Relaxed point defects in LiTe2In4As6Al3 (P-4)

Each is one defect in a periodic cell, named by the atoms that it adds and removes. Nearby atoms may have rearranged, and its site needn't be the most stable one. Unless it was free, the lattice is the bulk crystal's, which may come from another functional.

One Te vacancy (Al24As48In32Li8Te15), relaxed in r2SCAN+rVV10:
127
Lattice="11.8971 0 0 0 11.8971 0 0 0 24.2636" pbc="T T T"
Li 8.973 3.022 0.061
Li 5.861 5.86 0.09
Li 11.874 5.912 0.055
Li 3.021 8.971 0.063
Li 8.982 8.981 0.076
Li 5.916 11.874 0.058
Te 7.436 1.531 1.68
Te 4.294 4.269 1.713
Te 1.495 7.464 1.68
Te 7.426 7.451 1.678
Te 10.54 10.515 1.706
Te 10.687 4.184 1.77
Te 4.205 10.665 1.774
In 2.546 0.458 3.403
In 9.034 5.845 3.368
In 5.845 9.034 3.421
In 8.944 0.057 3.472
In 0.445 2.559 3.462
In 5.919 2.926 3.542
In 2.924 5.922 3.483
In 0.055 8.947 3.531
As 4.448 1.378 5.039
As 10.524 1.407 5.042
As 1.416 4.485 5.043
As 7.397 4.556 4.978
As 10.476 7.332 4.987
As 4.524 7.364 4.977
As 7.364 10.509 4.986
As 1.446 10.56 5.04
In 8.947 2.991 6.424
Al 11.895 5.928 6.444
Al 5.971 5.972 6.425
In 2.992 8.945 6.424
In 8.911 8.913 6.409
Al 5.928 11.896 6.443
In 3.016 3.012 6.508
Al 11.865 11.861 6.504
As 1.353 1.487 7.902
As 7.305 1.494 7.865
As 4.637 4.508 7.917
As 10.542 4.47 7.907
As 1.357 7.442 7.866
As 7.308 7.441 7.89
As 4.601 10.412 7.905
As 10.509 10.38 7.918
Al 0.004 2.971 9.328
Al 5.969 2.98 9.321
In 2.974 5.972 9.348
Al 5.952 8.924 9.329
Al 11.896 8.907 9.324
In 2.97 0.004 9.354
In 8.903 0.004 9.35
In 8.921 5.953 9.358
As 4.544 1.579 10.788
As 10.48 1.573 10.793
As 1.419 4.379 10.79
As 7.37 4.374 10.805
As 4.539 7.53 10.804
As 10.487 7.518 10.805
As 1.412 10.316 10.792
As 7.358 10.323 10.804
Al 5.946 0.003 12.127
Al 2.979 2.977 12.117
Al 8.929 2.973 12.13
Al 0.004 5.944 12.129
Al 5.949 5.948 12.127
Al 2.975 8.927 12.128
Al 8.926 8.925 12.126
Al -0.001 11.894 12.118
As 1.578 1.412 13.45
As 7.525 1.413 13.459
As 4.372 4.535 13.457
As 10.326 4.533 13.463
As 1.579 7.361 13.458
As 7.526 7.361 13.458
As 4.37 10.489 13.462
As 10.324 10.487 13.458
Al 2.971 0.003 14.928
Al 8.924 0 14.925
In 0.005 2.969 14.895
In 5.949 2.974 14.893
Al 2.975 5.948 14.926
Al 8.924 5.948 14.927
In 0.001 8.923 14.892
In 5.949 8.923 14.893
As 4.465 1.353 16.36
As 10.41 1.353 16.361
As 1.485 4.596 16.359
As 7.43 4.596 16.358
As 4.467 7.298 16.358
As 10.414 7.305 16.358
As 1.485 10.541 16.361
As 7.436 10.543 16.358
In 2.982 2.981 17.803
In 8.917 2.974 17.805
Al 5.95 5.949 17.803
Al 11.896 5.95 17.796
In 2.975 8.916 17.805
In 8.922 8.921 17.807
Al 5.951 11.894 17.796
Al 11.892 11.891 17.795
As 1.397 1.432 19.223
As 7.338 1.433 19.245
As 10.482 4.534 19.235
As 1.399 7.372 19.246
As 7.345 7.38 19.247
As 4.57 10.446 19.235
As 10.498 10.462 19.247
As 4.555 4.519 19.25
In 2.985 11.893 20.73
In 5.957 2.985 20.846
In 11.893 2.985 20.791
In 2.986 5.956 20.786
In 8.913 5.955 20.795
In 11.886 8.905 20.832
In 8.906 11.884 20.771
In 5.956 8.913 20.855
Te 4.439 1.452 22.585
Te 10.359 1.528 22.568
Te 1.483 4.465 22.587
Te 7.455 4.471 22.626
Te 4.442 7.426 22.626
Te 10.383 7.434 22.621
Te 1.558 10.387 22.566
Te 7.464 10.41 22.62
Li 11.868 11.866 24.086
Li 2.881 2.878 24.195
